Relaxed structures from a DFT study of Ti substituting for Ni at the Σ3 (111)[1-10] symmetric tilt grain boundary in CsCl-type NiAl

They can include metastable forms and reference structures, such as a clean host or a free molecule. Learned potentials proposed many of the starting structures, and made any amorphous part.

A periodic cell (Al64Ni63Ti), relaxed in r2SCAN with the first 20 atoms held:
128
Lattice="8.0999 0 0 4.05 7.0148 0 0 0 27.1272" pbc="T T T"
Al 1.012 0.585 0
Al 5.062 0.585 0
Al 3.037 4.092 0
Al 7.087 4.092 0
Ni 5.062 2.923 1.181
Ni 9.112 2.923 1.181
Ni 7.087 6.43 1.181
Ni 11.137 6.43 1.181
Al 3.037 1.754 1.759
Al 7.087 1.754 1.759
Al 5.062 5.261 1.759
Al 9.112 5.261 1.759
Al 3.037 1.754 25.368
Al 7.087 1.754 25.368
Al 5.062 5.261 25.368
Al 9.112 5.261 25.368
Ni 5.062 2.923 25.946
Ni 9.112 2.923 25.946
Ni 7.087 6.43 25.946
Ni 11.137 6.43 25.946
Ni 1.012 0.585 2.579
Ni 5.063 0.581 2.578
Ni 3.034 4.095 2.578
Ni 7.091 4.095 2.578
Al 5.065 2.925 3.517
Al 9.115 2.919 3.519
Al 7.085 6.435 3.519
Al 11.144 6.435 3.519
Ni 3.038 1.754 4.282
Ni 7.094 1.754 4.282
Ni 5.065 5.267 4.282
Ni 9.116 5.263 4.257
Al 1.016 0.587 5.117
Al 5.066 0.59 5.095
Al 3.043 4.093 5.095
Al 7.089 4.093 5.095
Ni 5.067 2.926 5.965
Ni 9.117 2.92 5.963
Ni 7.087 6.436 5.963
Ni 11.147 6.436 5.964
Al 9.116 5.264 6.726
Al 3.036 1.753 6.773
Al 7.098 1.754 6.773
Al 5.067 5.271 6.773
Ni 5.067 0.566 7.545
Ni 3.024 4.106 7.545
Ni 7.11 4.105 7.546
Ni 1.018 0.588 7.642
Al 5.067 2.926 8.364
Al 9.117 2.909 8.439
Al 7.077 6.442 8.439
Al 11.158 6.442 8.439
Ni 9.118 5.265 9.157
Ni 3.066 1.77 9.302
Ni 7.069 1.77 9.304
Ni 5.068 5.238 9.304
Al 5.069 0.486 9.99
Al 2.955 4.147 9.99
Al 7.184 4.148 9.991
Al 1.02 0.589 10.073
Ti 5.071 2.928 11.023
Ni 9.121 2.923 11.012
Ni 7.091 6.439 11.012
Ni 11.153 6.439 11.012
Al 9.122 5.267 11.799
Al 2.955 1.706 11.904
Al 7.19 1.707 11.907
Al 5.072 5.374 11.907
Ni 5.073 0.646 12.352
Ni 3.096 4.071 12.352
Ni 7.05 4.071 12.353
Ni 1.023 0.591 12.451
Al 9.123 2.978 13.607
Al 7.14 6.413 13.607
Al 11.104 6.412 13.606
Al 5.072 2.929 13.694
Ni 1.025 0.592 14.767
Ni 5.074 0.581 14.758
Ni 3.039 4.104 14.758
Ni 7.106 4.103 14.758
Al 3.042 1.757 15.372
Al 7.105 1.756 15.37
Al 5.073 5.276 15.37
Al 9.122 5.267 15.368
Ni 5.074 2.93 16.176
Ni 9.123 2.931 16.179
Ni 7.1 6.436 16.179
Ni 11.145 6.435 16.178
Al 1.02 0.59 17.114
Al 5.07 0.591 17.108
Al 3.046 4.096 17.108
Al 7.096 4.097 17.108
Ni 3.045 1.759 17.883
Ni 7.094 1.758 17.881
Ni 5.069 5.265 17.881
Ni 9.12 5.266 17.885
Al 5.069 2.927 18.7
Al 9.119 2.925 18.699
Al 7.092 6.435 18.699
Al 11.146 6.435 18.699
Ni 1.018 0.588 19.562
Ni 5.068 0.585 19.558
Ni 3.04 4.097 19.558
Ni 7.096 4.098 19.558
Al 3.044 1.758 20.363
Al 7.092 1.758 20.363
Al 5.068 5.264 20.363
Al 9.118 5.265 20.366
Ni 5.069 2.927 21.165
Ni 9.118 2.926 21.165
Ni 7.093 6.434 21.165
Ni 11.144 6.434 21.165
Al 1.017 0.588 22.026
Al 5.067 0.587 22.026
Al 3.042 4.095 22.026
Al 7.092 4.095 22.026
Ni 3.041 1.756 22.847
Ni 7.092 1.756 22.847
Ni 5.066 5.265 22.847
Ni 9.117 5.264 22.849
Al 5.066 2.925 23.61
Al 9.115 2.926 23.61
Al 7.091 6.432 23.61
Al 11.14 6.432 23.61
Ni 1.013 0.585 24.55
Ni 5.062 0.586 24.55
Ni 3.038 4.092 24.55
Ni 7.087 4.092 24.551

A periodic cell (Al64Ni63Ti), relaxed in r2SCAN with the first 20 atoms held:
128
Lattice="8.0999 0 0 4.05 7.0148 0 0 0 27.1272" pbc="T T T"
Al 1.012 0.585 0
Al 5.062 0.585 0
Al 3.037 4.092 0
Al 7.087 4.092 0
Ni 5.062 2.923 1.181
Ni 9.112 2.923 1.181
Ni 7.087 6.43 1.181
Ni 11.137 6.43 1.181
Al 3.037 1.754 1.759
Al 7.087 1.754 1.759
Al 5.062 5.261 1.759
Al 9.112 5.261 1.759
Al 3.037 1.754 25.368
Al 7.087 1.754 25.368
Al 5.062 5.261 25.368
Al 9.112 5.261 25.368
Ni 5.062 2.923 25.946
Ni 9.112 2.923 25.946
Ni 7.087 6.43 25.946
Ni 11.137 6.43 25.946
Ni 1.013 0.585 2.58
Ni 5.063 0.585 2.574
Ni 3.037 4.093 2.574
Ni 7.088 4.093 2.573
Al 5.065 2.925 3.516
Al 9.115 2.926 3.518
Al 7.091 6.432 3.518
Al 11.139 6.432 3.519
Ni 3.045 1.758 4.272
Ni 7.088 1.759 4.272
Ni 5.067 5.26 4.272
Ni 9.116 5.264 4.281
Al 1.017 0.588 5.095
Al 5.067 0.588 5.101
Al 3.042 4.095 5.101
Al 7.092 4.095 5.101
Ni 5.068 2.927 5.961
Ni 9.118 2.93 5.964
Ni 7.096 6.432 5.964
Ni 11.141 6.433 5.965
Al 3.044 1.758 6.753
Al 7.092 1.758 6.753
Al 5.068 5.264 6.753
Al 9.118 5.265 6.755
Ni 1.018 0.588 7.546
Ni 5.068 0.578 7.576
Ni 3.034 4.101 7.576
Ni 7.102 4.101 7.576
Al 5.068 2.927 8.413
Al 9.119 2.927 8.441
Al 7.094 6.435 8.441
Al 11.144 6.434 8.441
Ni 3.055 1.764 9.211
Ni 7.084 1.766 9.211
Ni 5.071 5.253 9.211
Ni 9.12 5.266 9.236
Al 1.018 0.589 9.945
Al 5.071 0.572 10.027
Al 3.03 4.107 10.027
Al 7.112 4.107 10.027
Ni 5.075 2.93 10.903
Ni 9.123 2.875 11.065
Ni 7.051 6.464 11.065
Ni 11.194 6.463 11.066
Al 3.163 1.827 11.703
Al 6.986 1.824 11.704
Al 5.072 5.139 11.704
Al 9.122 5.267 11.714
Ni 5.072 0.587 12.402
Ni 3.044 4.1 12.402
Ni 7.1 4.1 12.402
Ti 1.028 0.594 12.56
Al 5.074 2.93 13.579
Al 9.123 3.145 13.644
Al 7.285 6.329 13.644
Al 10.963 6.33 13.642
Ni 1.026 0.593 14.78
Ni 5.076 0.584 14.799
Ni 3.043 4.104 14.799
Ni 7.108 4.104 14.8
Al 3.051 1.762 15.269
Al 7.099 1.762 15.27
Al 5.075 5.268 15.27
Al 9.125 5.269 15.491
Ni 5.075 2.93 16.157
Ni 9.125 2.882 16.192
Ni 7.058 6.462 16.192
Ni 11.19 6.461 16.189
Al 5.072 0.574 17.123
Al 3.033 4.106 17.123
Al 7.11 4.106 17.123
Al 1.021 0.59 17.171
Ni 3.047 1.759 17.822
Ni 7.095 1.759 17.823
Ni 5.071 5.266 17.823
Ni 9.12 5.266 17.989
Al 5.07 2.928 18.683
Al 9.12 2.915 18.71
Al 7.084 6.441 18.71
Al 11.155 6.441 18.709
Ni 1.017 0.588 19.603
Ni 5.067 0.589 19.557
Ni 3.043 4.095 19.557
Ni 7.093 4.096 19.557
Al 3.046 1.759 20.352
Al 7.091 1.759 20.352
Al 5.068 5.262 20.352
Al 9.118 5.265 20.397
Ni 5.069 2.927 21.14
Ni 9.118 2.919 21.176
Ni 7.086 6.438 21.176
Ni 11.15 6.438 21.175
Al 1.017 0.588 22.04
Al 5.067 0.593 22.025
Al 3.046 4.092 22.025
Al 7.088 4.093 22.025
Ni 7.092 1.757 22.849
Ni 5.067 5.264 22.849
Ni 9.117 5.264 22.849
Ni 3.041 1.756 22.85
Al 5.066 2.925 23.604
Al 9.115 2.926 23.613
Al 7.092 6.432 23.613
Al 11.139 6.432 23.613
Ni 1.013 0.585 24.556
Ni 5.062 0.587 24.551
Ni 3.039 4.091 24.551
Ni 7.086 4.092 24.55

A periodic cell (Al64Ni63Ti, net moment 1.5 μB), relaxed in r2SCAN with the first 20 atoms held:
128
Lattice="8.0999 0 0 4.05 7.0148 0 0 0 27.1272" pbc="T T T"
Al 1.012 0.585 0
Al 5.062 0.585 0
Al 3.037 4.092 0
Al 7.087 4.092 0
Ni 5.062 2.923 1.181
Ni 9.112 2.923 1.181
Ni 7.087 6.43 1.181
Ni 11.137 6.43 1.181
Al 3.037 1.754 1.759
Al 7.087 1.754 1.759
Al 5.062 5.261 1.759
Al 9.112 5.261 1.759
Al 3.037 1.754 25.368
Al 7.087 1.754 25.368
Al 5.062 5.261 25.368
Al 9.112 5.261 25.368
Ni 5.062 2.923 25.946
Ni 9.112 2.923 25.946
Ni 7.087 6.43 25.946
Ni 11.137 6.43 25.946
Ni 1.013 0.585 2.58
Ni 5.063 0.585 2.574
Ni 3.037 4.093 2.574
Ni 7.088 4.093 2.572
Al 5.065 2.925 3.516
Al 9.115 2.926 3.518
Al 7.091 6.432 3.518
Al 11.139 6.432 3.518
Ni 3.044 1.758 4.272
Ni 7.089 1.758 4.272
Ni 5.067 5.261 4.272
Ni 9.116 5.264 4.281
Al 1.017 0.588 5.096
Al 5.067 0.588 5.1
Al 3.042 4.095 5.1
Al 7.092 4.095 5.099
Ni 5.069 2.927 5.958
Ni 9.118 2.93 5.964
Ni 7.096 6.432 5.964
Ni 11.141 6.433 5.965
Al 3.044 1.758 6.752
Al 7.092 1.758 6.752
Al 5.068 5.264 6.752
Al 9.118 5.265 6.756
Ni 1.018 0.588 7.551
Ni 5.068 0.58 7.573
Ni 3.036 4.1 7.573
Ni 7.101 4.1 7.573
Al 5.069 2.927 8.414
Al 9.12 2.927 8.439
Al 7.094 6.435 8.439
Al 11.144 6.435 8.439
Ni 3.053 1.763 9.212
Ni 7.086 1.764 9.211
Ni 5.071 5.255 9.211
Ni 9.12 5.266 9.239
Al 1.019 0.589 9.963
Al 5.071 0.575 10.023
Al 3.034 4.105 10.023
Al 7.109 4.105 10.023
Ni 5.075 2.93 10.915
Ni 9.123 2.891 11.04
Ni 7.065 6.456 11.04
Ni 11.18 6.455 11.041
Al 3.151 1.82 11.698
Al 6.999 1.817 11.698
Al 5.073 5.153 11.698
Al 9.122 5.267 11.713
Ni 5.073 0.589 12.397
Ni 3.046 4.099 12.397
Ni 7.099 4.099 12.398
Ti 1.027 0.594 12.592
Al 5.074 2.93 13.574
Al 9.123 3.157 13.638
Al 7.295 6.323 13.638
Al 10.953 6.324 13.636
Ni 1.026 0.593 14.812
Ni 5.075 0.584 14.796
Ni 3.043 4.105 14.796
Ni 7.109 4.105 14.796
Al 3.052 1.763 15.268
Al 7.099 1.763 15.269
Al 5.075 5.267 15.269
Al 9.124 5.269 15.493
Ni 5.075 2.93 16.152
Ni 9.125 2.883 16.193
Ni 7.059 6.462 16.193
Ni 11.19 6.461 16.19
Al 5.072 0.576 17.121
Al 3.034 4.105 17.121
Al 7.109 4.105 17.121
Al 1.021 0.59 17.183
Ni 3.048 1.76 17.824
Ni 7.094 1.76 17.824
Ni 5.071 5.264 17.824
Ni 9.119 5.266 17.985
Al 5.07 2.928 18.682
Al 9.12 2.916 18.711
Al 7.085 6.441 18.711
Al 11.154 6.44 18.71
Ni 1.017 0.588 19.609
Ni 5.067 0.589 19.556
Ni 3.043 4.095 19.556
Ni 7.093 4.095 19.556
Al 3.046 1.759 20.353
Al 7.09 1.759 20.352
Al 5.068 5.262 20.352
Al 9.118 5.265 20.396
Ni 5.069 2.927 21.141
Ni 9.118 2.919 21.176
Ni 7.087 6.438 21.176
Ni 11.15 6.438 21.176
Al 1.017 0.588 22.042
Al 5.067 0.593 22.025
Al 3.046 4.093 22.025
Al 7.088 4.093 22.025
Ni 7.092 1.757 22.849
Ni 5.067 5.264 22.849
Ni 9.117 5.264 22.848
Ni 3.041 1.756 22.851
Al 5.066 2.925 23.604
Al 9.115 2.926 23.613
Al 7.092 6.432 23.613
Al 11.139 6.432 23.613
Ni 1.013 0.585 24.556
Ni 5.062 0.587 24.551
Ni 3.039 4.091 24.551
Ni 7.086 4.092 24.55

A slab (Al64Ni63Ti), relaxed in r2SCAN with the first 20 atoms held:
128
Lattice="8.0999 0 0 4.05 7.0148 0 0 0 38.69" pbc="T T F"
Al 3.035 1.76 18.097
Al 7.085 1.76 18.097
Al 5.06 5.267 18.097
Al 9.11 5.267 18.097
Ni 5.06 2.929 18.69
Ni 9.11 2.929 18.69
Ni 7.085 6.436 18.69
Ni 11.135 6.436 18.69
Al 1.01 0.59 19.867
Al 5.06 0.59 19.867
Al 3.035 4.098 19.867
Al 7.085 4.098 19.867
Ni 5.06 2.929 21.057
Ni 9.11 2.929 21.057
Ni 7.085 6.436 21.057
Ni 11.135 6.436 21.057
Al 3.035 1.76 21.625
Al 7.085 1.76 21.625
Al 5.06 5.267 21.625
Al 9.11 5.267 21.625
Al 5.06 2.924 6.524
Al 9.109 2.924 6.524
Al 7.084 6.432 6.524
Al 11.135 6.432 6.524
Ni 1.009 0.583 7.367
Ni 5.059 0.583 7.368
Ni 3.034 4.09 7.367
Ni 7.084 4.09 7.367
Al 3.035 1.753 8.041
Al 7.084 1.753 8.041
Al 5.06 5.26 8.041
Al 9.11 5.26 8.041
Ni 5.06 2.921 8.957
Ni 9.11 2.921 8.957
Ni 7.085 6.429 8.957
Ni 11.134 6.429 8.957
Al 1.01 0.584 9.782
Al 5.06 0.585 9.782
Al 3.035 4.092 9.782
Al 7.085 4.092 9.782
Ni 3.035 1.755 10.592
Ni 7.085 1.755 10.592
Ni 5.06 5.262 10.591
Ni 9.11 5.262 10.592
Al 5.06 2.924 11.423
Al 9.11 2.924 11.423
Al 7.085 6.431 11.423
Al 11.135 6.431 11.423
Ni 1.01 0.588 12.27
Ni 5.06 0.588 12.27
Ni 3.035 4.096 12.27
Ni 7.085 4.096 12.27
Al 3.035 1.756 13.083
Al 7.085 1.756 13.083
Al 5.06 5.264 13.083
Al 9.11 5.264 13.084
Ni 5.06 2.925 13.886
Ni 9.11 2.925 13.886
Ni 7.085 6.432 13.886
Ni 11.134 6.432 13.886
Al 1.01 0.588 14.75
Al 5.06 0.588 14.751
Al 3.035 4.095 14.751
Al 7.085 4.095 14.751
Ni 3.034 1.757 15.568
Ni 7.085 1.757 15.568
Ni 5.06 5.264 15.568
Ni 9.11 5.264 15.57
Al 5.06 2.927 16.342
Al 9.11 2.926 16.342
Al 7.084 6.434 16.342
Al 11.135 6.434 16.342
Ni 1.01 0.59 17.283
Ni 5.06 0.59 17.283
Ni 3.035 4.098 17.283
Ni 7.085 4.098 17.283
Ni 1.01 0.59 22.462
Ni 5.06 0.588 22.459
Ni 3.033 4.099 22.459
Ni 7.087 4.099 22.459
Al 5.06 2.927 23.403
Al 9.11 2.921 23.397
Al 7.08 6.438 23.397
Al 11.14 6.438 23.397
Ni 9.11 5.264 24.124
Ni 3.03 1.755 24.162
Ni 7.091 1.755 24.162
Ni 5.06 5.271 24.162
Al 1.011 0.589 25.012
Al 5.061 0.593 24.979
Al 3.039 4.095 24.979
Al 7.082 4.095 24.979
Ni 9.111 2.92 25.842
Ni 7.079 6.438 25.842
Ni 11.142 6.438 25.842
Ni 5.061 2.927 25.866
Al 9.111 5.266 26.604
Al 3.032 1.756 26.671
Al 7.09 1.756 26.671
Al 5.061 5.27 26.672
Ni 5.061 0.569 27.429
Ni 3.018 4.106 27.428
Ni 7.104 4.106 27.428
Ni 1.011 0.589 27.547
Al 5.061 2.928 28.323
Al 9.111 2.907 28.33
Al 7.069 6.444 28.33
Al 11.153 6.444 28.33
Ni 9.111 5.265 29.04
Ni 3.037 1.757 29.22
Ni 7.085 1.757 29.22
Ni 5.061 5.263 29.222
Al 5.061 0.521 29.85
Al 2.977 4.13 29.849
Al 7.146 4.13 29.849
Al 1.011 0.589 30.018
Ni 9.111 2.942 30.878
Ni 7.099 6.426 30.878
Ni 11.124 6.426 30.878
Ti 5.061 2.928 31.123
Al 9.111 5.266 31.609
Al 2.902 1.681 31.843
Al 7.22 1.681 31.843
Al 5.061 5.421 31.847
Ni 5.061 0.655 32.123
Ni 3.093 4.064 32.124
Ni 7.029 4.064 32.124
Ni 1.011 0.59 32.384

A slab (Al64Ni63Ti), relaxed in r2SCAN with the first 20 atoms held:
128
Lattice="8.0999 0 0 4.05 7.0148 0 0 0 38.69" pbc="T T F"
Al 3.035 1.76 18.097
Al 7.085 1.76 18.097
Al 5.06 5.267 18.097
Al 9.11 5.267 18.097
Ni 5.06 2.929 18.69
Ni 9.11 2.929 18.69
Ni 7.085 6.436 18.69
Ni 11.135 6.436 18.69
Al 1.01 0.59 19.867
Al 5.06 0.59 19.867
Al 3.035 4.098 19.867
Al 7.085 4.098 19.867
Ni 5.06 2.929 21.057
Ni 9.11 2.929 21.057
Ni 7.085 6.436 21.057
Ni 11.135 6.436 21.057
Al 3.035 1.76 21.625
Al 7.085 1.76 21.625
Al 5.06 5.267 21.625
Al 9.11 5.267 21.625
Al 5.06 2.924 6.524
Al 9.11 2.924 6.524
Al 7.085 6.432 6.524
Al 11.135 6.432 6.524
Ni 1.01 0.583 7.367
Ni 5.06 0.583 7.367
Ni 3.035 4.09 7.367
Ni 7.085 4.09 7.367
Al 3.035 1.753 8.04
Al 7.085 1.753 8.04
Al 5.06 5.26 8.04
Al 9.11 5.26 8.04
Ni 5.06 2.921 8.956
Ni 9.11 2.921 8.956
Ni 7.085 6.429 8.956
Ni 11.135 6.429 8.956
Al 1.01 0.584 9.782
Al 5.06 0.585 9.782
Al 3.035 4.092 9.782
Al 7.085 4.092 9.782
Ni 3.035 1.755 10.591
Ni 7.085 1.755 10.591
Ni 5.06 5.262 10.592
Ni 9.11 5.262 10.591
Al 5.06 2.924 11.423
Al 9.11 2.924 11.422
Al 7.085 6.431 11.422
Al 11.135 6.431 11.422
Ni 1.01 0.588 12.27
Ni 5.06 0.588 12.27
Ni 3.035 4.096 12.27
Ni 7.085 4.096 12.27
Al 3.035 1.756 13.083
Al 7.085 1.756 13.083
Al 5.06 5.264 13.083
Al 9.11 5.264 13.083
Ni 5.06 2.925 13.886
Ni 9.11 2.925 13.886
Ni 7.085 6.432 13.886
Ni 11.135 6.432 13.886
Al 1.01 0.588 14.75
Al 5.06 0.588 14.75
Al 3.035 4.095 14.75
Al 7.085 4.095 14.75
Ni 3.035 1.757 15.568
Ni 7.085 1.757 15.568
Ni 5.06 5.264 15.568
Ni 9.11 5.265 15.568
Al 5.06 2.927 16.342
Al 9.11 2.927 16.342
Al 7.085 6.434 16.342
Al 11.135 6.434 16.342
Ni 1.01 0.59 17.282
Ni 5.06 0.59 17.282
Ni 3.035 4.098 17.282
Ni 7.085 4.098 17.282
Ni 1.01 0.59 22.465
Ni 5.06 0.589 22.457
Ni 3.034 4.098 22.458
Ni 7.086 4.098 22.458
Al 5.06 2.927 23.395
Al 9.11 2.927 23.401
Al 7.085 6.434 23.4
Al 11.135 6.434 23.401
Ni 3.035 1.757 24.152
Ni 7.084 1.757 24.152
Ni 5.06 5.265 24.152
Ni 9.11 5.264 24.152
Al 1.01 0.588 24.999
Al 5.06 0.588 24.988
Al 3.034 4.096 24.989
Al 7.085 4.096 24.989
Ni 5.06 2.927 25.835
Ni 9.11 2.928 25.854
Ni 7.087 6.433 25.853
Ni 11.133 6.433 25.854
Al 3.034 1.757 26.644
Al 7.085 1.757 26.644
Al 5.06 5.265 26.644
Al 9.11 5.264 26.644
Ni 1.01 0.588 27.492
Ni 5.06 0.57 27.467
Ni 3.019 4.104 27.468
Ni 7.1 4.104 27.469
Al 5.059 2.926 28.288
Al 7.081 6.436 28.349
Al 11.138 6.436 28.349
Al 9.109 2.923 28.351
Ni 3.045 1.763 29.108
Ni 7.074 1.763 29.107
Ni 5.06 5.252 29.107
Ni 9.109 5.264 29.132
Al 1.01 0.589 29.934
Al 5.059 0.564 29.925
Al 3.013 4.108 29.926
Al 7.106 4.108 29.926
Ni 5.059 2.927 30.718
Ni 9.109 2.86 30.98
Ni 7.028 6.467 30.976
Ni 11.19 6.467 30.975
Al 3.157 1.828 31.607
Al 6.961 1.828 31.607
Al 5.059 5.125 31.607
Al 9.109 5.264 31.667
Ni 5.059 0.557 32.22
Ni 3.008 4.112 32.22
Ni 7.111 4.112 32.22
Ti 1.008 0.589 32.552

A slab (Al64Ni63Ti), relaxed in r2SCAN with the first 20 atoms held:
128
Lattice="8.0999 0 0 4.05 7.0148 0 0 0 38.69" pbc="T T F"
Al 3.035 1.76 18.097
Al 7.085 1.76 18.097
Al 5.06 5.267 18.097
Al 9.11 5.267 18.097
Ni 5.06 2.929 18.69
Ni 9.11 2.929 18.69
Ni 7.085 6.436 18.69
Ni 11.135 6.436 18.69
Al 1.01 0.59 19.867
Al 5.06 0.59 19.867
Al 3.035 4.098 19.867
Al 7.085 4.098 19.867
Ni 5.06 2.929 21.057
Ni 9.11 2.929 21.057
Ni 7.085 6.436 21.057
Ni 11.135 6.436 21.057
Al 3.035 1.76 21.625
Al 7.085 1.76 21.625
Al 5.06 5.267 21.625
Al 9.11 5.267 21.625
Al 9.107 3.296 6.402
Al 7.401 6.243 6.405
Al 10.816 6.245 6.407
Ti 1.009 0.588 6.643
Al 5.057 2.921 6.553
Ni 5.058 0.624 7.387
Ni 3.068 4.066 7.386
Ni 7.046 4.067 7.387
Al 3.025 1.746 8.087
Al 7.091 1.745 8.085
Al 5.057 5.269 8.08
Al 9.108 5.261 8.205
Ni 9.108 2.899 8.91
Ni 7.063 6.437 8.912
Ni 11.153 6.437 8.913
Ni 5.058 2.92 8.959
Al 1.008 0.584 9.697
Al 5.058 0.578 9.794
Al 3.029 4.093 9.795
Al 7.087 4.093 9.795
Ni 3.032 1.753 10.599
Ni 7.085 1.753 10.598
Ni 5.059 5.264 10.597
Ni 9.109 5.261 10.637
Al 5.059 2.924 11.43
Al 9.108 2.915 11.409
Al 7.076 6.435 11.409
Al 11.141 6.435 11.41
Ni 1.009 0.588 12.247
Ni 5.059 0.586 12.269
Ni 3.033 4.095 12.27
Ni 7.085 4.095 12.27
Al 3.031 1.754 13.083
Al 7.086 1.754 13.083
Al 5.059 5.267 13.083
Al 9.109 5.263 13.097
Ni 5.058 2.925 13.884
Ni 9.108 2.922 13.886
Ni 7.082 6.433 13.887
Ni 11.135 6.433 13.887
Al 1.009 0.587 14.741
Al 5.059 0.588 14.748
Al 3.035 4.094 14.749
Al 7.083 4.094 14.749
Ni 3.033 1.756 15.57
Ni 7.085 1.756 15.57
Ni 5.059 5.265 15.569
Ni 9.109 5.264 15.574
Al 5.059 2.926 16.341
Al 9.109 2.926 16.341
Al 7.083 6.434 16.341
Al 11.135 6.434 16.341
Ni 1.01 0.591 17.279
Ni 5.06 0.59 17.279
Ni 3.035 4.097 17.278
Ni 7.085 4.097 17.278
Ni 1.01 0.59 22.461
Ni 5.06 0.59 22.462
Ni 3.035 4.097 22.462
Ni 7.085 4.097 22.462
Al 5.06 2.926 23.397
Al 9.11 2.926 23.397
Al 7.085 6.434 23.397
Al 11.135 6.434 23.397
Ni 3.035 1.756 24.157
Ni 7.085 1.756 24.157
Ni 5.06 5.263 24.157
Ni 9.11 5.264 24.157
Al 1.01 0.587 24.991
Al 5.06 0.587 24.991
Al 3.035 4.094 24.991
Al 7.085 4.094 24.991
Ni 5.06 2.925 25.845
Ni 9.11 2.925 25.845
Ni 7.085 6.433 25.845
Ni 11.135 6.433 25.845
Al 3.035 1.755 26.654
Al 7.085 1.755 26.654
Al 5.06 5.262 26.654
Al 9.11 5.262 26.654
Ni 1.01 0.586 27.467
Ni 5.06 0.585 27.467
Ni 3.035 4.093 27.467
Ni 7.085 4.093 27.467
Al 5.06 2.924 28.331
Al 9.11 2.925 28.331
Al 7.085 6.432 28.331
Al 11.135 6.432 28.331
Ni 3.035 1.754 29.136
Ni 7.085 1.754 29.136
Ni 5.06 5.262 29.136
Ni 9.11 5.262 29.136
Al 1.01 0.586 29.916
Al 5.06 0.586 29.916
Al 3.035 4.093 29.916
Al 7.085 4.093 29.916
Ni 5.06 2.923 30.857
Ni 9.11 2.923 30.857
Ni 7.085 6.43 30.857
Ni 11.135 6.43 30.857
Al 3.035 1.754 31.673
Al 7.085 1.754 31.673
Al 5.06 5.261 31.673
Al 9.11 5.261 31.673
Ni 1.01 0.585 32.183
Ni 5.06 0.585 32.183
Ni 3.035 4.092 32.183
Ni 7.085 4.092 32.183
